Relaxed structures from a DFT study of the gas-phase oxidative addition Ru(tmm)(CO)2 + CH3CH2I → Ru(C2H5)(tmm)I(CO)2; tmm: trimethylenemethane

They can include metastable forms and fragments. Learned potentials proposed many of the starting structures.

A free molecule (6 C, 6 H, 2 O and 1 Ru atoms, singlet), relaxed in ωB97X-D3(BJ):
15
pbc="F F F"
Ru -0.116 -0.068 0.887
C 0.154 -0.724 -1.086
H -0.709 -1.228 -1.533
H 1.116 -1.203 -1.292
C 0.119 0.729 -0.977
C -1.169 1.205 -0.578
H -1.269 2.25 -0.26
H -2.057 0.766 -1.041
C 1.246 1.238 -0.259
H 1.232 2.284 0.071
H 2.236 0.825 -0.473
C 1.233 -1.152 1.691
O 2.07 -1.836 2.067
C -1.599 -1.19 1.317
O -2.487 -1.897 1.467

A free molecule (8 C, 11 H, 1 I, 2 O and 1 Ru atoms, singlet), relaxed in ωB97X-D3(BJ):
23
pbc="F F F"
Ru 0.073 0.27 -0.524
C -0.977 -0.693 1.188
H -0.697 -0.123 2.082
H -0.541 -1.695 1.295
C -2.496 -0.793 1.087
H -2.83 -1.389 0.225
H -2.886 -1.287 1.994
H -2.986 0.189 1.016
C 1.636 -0.279 0.893
H 1.765 -1.36 1.004
H 1.602 0.291 1.825
C 2.134 0.358 -0.29
C 1.741 1.73 -0.377
H 1.88 2.275 -1.314
H 1.755 2.328 0.538
C 1.957 -0.446 -1.459
H 2.135 -1.522 -1.376
H 2.105 -0.005 -2.448
C -1.064 1.67 0.15
O -1.685 2.544 0.532
C -0.772 -1.265 -1.319
O -1.216 -2.18 -1.831
I -0.633 1.382 -2.891

The reactants' complex (8 C, 11 H, 1 I, 2 O and 1 Ru atoms, singlet), relaxed in ωB97X-D3(BJ):
23
pbc="F F F"
Ru 0.592 -0.828 -0.292
C 0.404 -1.289 -2.383
H -0.617 -1.475 -2.731
H 1.157 -1.977 -2.779
C 0.796 0.077 -2.119
C -0.228 0.851 -1.479
H 0.031 1.846 -1.103
H -1.259 0.731 -1.824
C 2.105 0.194 -1.543
H 2.426 1.175 -1.178
H 2.903 -0.447 -1.931
C 1.657 -2.328 0.195
O 2.308 -3.242 0.423
C -1.067 -1.551 0.275
O -2.093 -1.973 0.569
C -1.729 1.694 1.83
H -1.846 1.185 0.862
H -1.345 2.708 1.641
H -2.723 1.781 2.299
C -0.805 0.915 2.744
H -1.174 -0.097 2.955
H -0.608 1.429 3.694
I 1.116 0.619 1.873
